Relaxed surfaces of GaAlSb2 (R3m)

Miller indices refer to the conventional cell with roughly a = 4.3 Å, c = 21.3 Å. A slab's termination, or an adsorbate's site, needn't be the most stable one. Unless it was free, the lattice is the bulk crystal's, which may come from another functional.

A (01-18) slab (7 Al, 7 Ga and 14 Sb atoms), relaxed in r2SCAN with the first 12 atoms held:
28
Lattice="4.3539 0 0 0 12.3123 0 0 0 27.3457" pbc="T T F"
Sb 2.177 4.613 11.501
Ga 0 6.15 11.498
Sb 2.177 10.763 11.493
Al 0 12.302 11.492
Sb 0 1.534 13.677
Ga 2.177 3.071 13.674
Sb 0 7.684 13.669
Al 2.177 9.223 13.668
Sb 2.177 4.605 15.845
Al 0 6.144 15.844
Ga 0 12.304 15.85
Sb 2.177 10.767 15.854
Sb 2.177 4.436 6.881
Sb 2.177 10.576 6.92
Al 0 5.705 7.665
Ga 0 11.861 7.67
Al 2.177 3.137 9.235
Sb 0 1.579 9.337
Sb 0 7.733 9.348
Ga 2.177 9.275 9.265
Sb 0 1.559 18.013
Sb 0 7.744 17.995
Al 2.177 3.114 18.089
Ga 2.177 9.292 18.1
Ga 0 5.716 19.66
Al 0 11.842 19.695
Sb 2.177 4.447 20.431
Sb 2.177 10.556 20.463

A (11-20) slab (7 Al, 7 Ga and 14 Sb atoms), relaxed in r2SCAN:
28
Lattice="7.5372 0 0 -2.5151 7.1095 0 0 0 27.3418" pbc="T T F"
Sb 2.585 0.824 6.861
Sb 5.127 4.387 6.906
Al 2.817 3.333 7.664
Ga -2.214 6.902 7.666
Al 3.662 0.077 9.208
Ga 6.182 3.619 9.249
Sb 1.157 4.512 9.333
Sb 6.191 0.954 9.352
Ga 7.477 0.043 11.516
Sb 2.451 0.929 11.462
Al 2.437 3.603 11.507
Sb 4.966 4.487 11.479
Al 3.688 0.055 13.671
Sb 6.213 0.943 13.671
Ga 6.207 3.605 13.671
Sb 1.173 4.496 13.671
Ga 7.477 0.043 15.826
Al 2.437 3.603 15.835
Sb 2.451 0.929 15.88
Sb 4.966 4.487 15.863
Sb 6.191 0.954 17.99
Sb 1.157 4.512 18.009
Al 3.662 0.077 18.133
Ga 6.182 3.619 18.093
Al 2.817 3.333 19.678
Ga -2.214 6.902 19.676
Sb 5.127 4.387 20.436
Sb 2.585 0.824 20.481

A (11-26) slab (7 Al, 7 Ga and 14 Sb atoms), relaxed in r2SCAN with the first 12 atoms held:
28
Lattice="7.5412 0 0 2.5137 8.3335 0 0 0 25.8847" pbc="T T F"
Sb 8.798 4.17 10.858
Sb 2.514 8.327 10.852
Al 5.027 0.751 11.316
Ga 6.284 4.923 11.32
Sb 5.027 3.032 12.714
Sb 6.284 7.19 12.709
Ga 2.514 3.786 13.176
Al 3.771 7.947 13.172
Sb 1.257 1.895 14.571
Sb 2.514 6.052 14.565
Ga 6.284 2.648 15.032
Al 7.541 6.809 15.029
Sb 7.867 2.926 6.957
Sb 8.677 5.748 6.976
Al 5.524 3.011 8.105
Ga 6.645 6.934 8.069
Sb 3.817 1.107 8.897
Sb 4.83 5.35 9.06
Al 1.206 1.965 9.363
Ga 2.275 6.087 9.412
Sb 4.95 0.797 16.376
Sb 6.234 4.91 16.379
Ga 2.391 1.549 16.996
Al 3.743 5.711 17.02
Al 8.315 5.243 17.972
Ga 9.014 7.688 17.962
Sb 2.756 3.693 18.531
Sb 3.971 7.935 18.527

A (01-15) slab (6 Al, 6 Ga and 12 Sb atoms), relaxed in r2SCAN with the first 12 atoms held:
24
Lattice="4.3539 0 0 2.177 9.486 0 0 0 30.175" pbc="T T F"
Ga 4.354 8.982 11.381
Sb 2.177 7.487 11.737
Al 4.354 2.984 12.789
Sb 2.177 1.487 13.142
Ga 2.177 6.484 14.206
Sb 4.354 4.989 14.562
Al 2.177 0.486 15.613
Sb 2.177 8.475 15.967
Ga 4.354 3.986 17.03
Sb 2.177 2.491 17.386
Al 2.177 7.474 18.438
Sb 4.354 5.977 18.791
Sb 2.177 6.223 7.237
Al 4.354 7.624 7.708
Ga 4.354 1.993 8.735
Sb 2.177 0.521 8.848
Al 2.177 5.568 9.856
Sb 4.354 4.076 10.322
Ga 2.177 1.634 19.962
Sb 4.354 0.066 20.118
Al 4.354 4.919 21.314
Sb 2.177 3.417 21.858
Ga 2.177 7.911 22.179
Sb 4.354 6.861 23.208
